Relaxed structures from a DFT study of HfCl4 adsorbed on a free monolayer of MoSe2

They can include metastable forms and reference structures, such as a clean host or a free molecule. Learned potentials proposed many of the starting structures, and made any amorphous part.

A slab (Cl4HfMo16Se32), relaxed in r2SCAN+rVV10 with the first atom held:
53
Lattice="13.2216 0 0 -6.6108 11.4502 0 0 0 24" pbc="T T F"
Se 1.653 0.954 5
Se 4.96 0.955 5
Se 8.268 0.957 5.005
Se 11.566 0.956 5.005
Se -0.001 3.819 5.005
Se 3.307 3.818 5.001
Se 6.615 3.82 5.005
Se 9.917 3.817 5.017
Se -1.651 6.676 5.004
Se 1.654 6.68 5.003
Se 4.958 6.68 5.003
Se 8.264 6.676 5.004
Se -3.304 9.543 5
Se 0.002 9.542 5.001
Se 3.307 9.542 5.003
Se 6.611 9.542 5.001
Mo 0.002 1.908 6.657
Mo 3.306 1.909 6.657
Mo 6.611 1.909 6.657
Mo 9.917 1.907 6.669
Mo -1.649 4.773 6.668
Mo 1.655 4.772 6.658
Mo 4.959 4.772 6.659
Mo 8.262 4.773 6.669
Mo -3.304 7.635 6.656
Mo 0.002 7.635 6.659
Mo 3.306 7.634 6.66
Mo 6.611 7.635 6.658
Mo -4.957 10.496 6.657
Mo -1.651 10.497 6.657
Mo 1.654 10.496 6.659
Mo 4.959 10.496 6.659
Se 1.655 0.954 8.313
Se 4.958 0.954 8.314
Se 8.258 0.951 8.317
Se 11.577 0.951 8.317
Se 0.008 3.813 8.316
Se 3.307 3.816 8.315
Se 6.606 3.814 8.318
Se 9.918 3.818 8.327
Se -1.652 6.688 8.316
Se 1.653 6.68 8.317
Se 4.96 6.68 8.317
Se 8.265 6.689 8.315
Se -3.304 9.543 8.313
Se 0 9.543 8.315
Se 3.306 9.543 8.317
Se 6.612 9.543 8.315
Cl 9.901 1.643 11.574
Cl -1.362 4.912 11.566
Cl 8.046 4.978 11.567
Hf 9.934 3.846 12.25
Cl 9.938 3.856 14.547

A slab (Cl4HfMo16Se32), relaxed in r2SCAN+rVV10 with the first atom held:
53
Lattice="13.2216 0 0 -6.6108 11.4502 0 0 0 24" pbc="T T F"
Se 1.653 0.954 5
Se 4.957 0.954 4.997
Se 8.263 0.954 4.996
Se 11.57 0.954 4.997
Se 0 3.816 5
Se 3.305 3.816 5
Se 6.611 3.818 4.999
Se 9.916 3.818 4.999
Se -1.654 6.678 4.999
Se 1.653 6.678 4.997
Se 4.959 6.678 4.999
Se 8.264 6.679 5.001
Se -3.307 9.54 4.999
Se 0 9.541 4.996
Se 3.306 9.541 4.996
Se 6.612 9.54 4.999
Mo -0.001 1.907 6.656
Mo 3.306 1.907 6.656
Mo 6.611 1.908 6.653
Mo 9.916 1.908 6.653
Mo -1.653 4.771 6.656
Mo 1.653 4.771 6.657
Mo 4.959 4.771 6.656
Mo 8.264 4.77 6.657
Mo -3.305 7.633 6.657
Mo 0 7.633 6.653
Mo 3.306 7.633 6.653
Mo 6.611 7.633 6.657
Mo -4.958 10.495 6.656
Mo -1.653 10.495 6.653
Mo 1.653 10.495 6.653
Mo 4.958 10.495 6.653
Se 1.653 0.953 8.312
Se 4.961 0.952 8.309
Se 8.264 0.953 8.309
Se 11.566 0.952 8.308
Se 0 3.816 8.312
Se 3.306 3.816 8.313
Se 6.611 3.815 8.313
Se 9.917 3.815 8.313
Se -1.651 6.679 8.313
Se 1.653 6.682 8.309
Se 4.957 6.679 8.313
Se 8.264 6.679 8.313
Se -3.304 9.542 8.313
Se 0 9.541 8.31
Se 3.305 9.541 8.309
Se 6.61 9.542 8.312
Cl -0.242 1.754 11.645
Cl 3.538 1.761 11.647
Cl 1.642 5.031 11.647
Hf 1.645 2.848 12.382
Cl 1.644 2.846 14.68
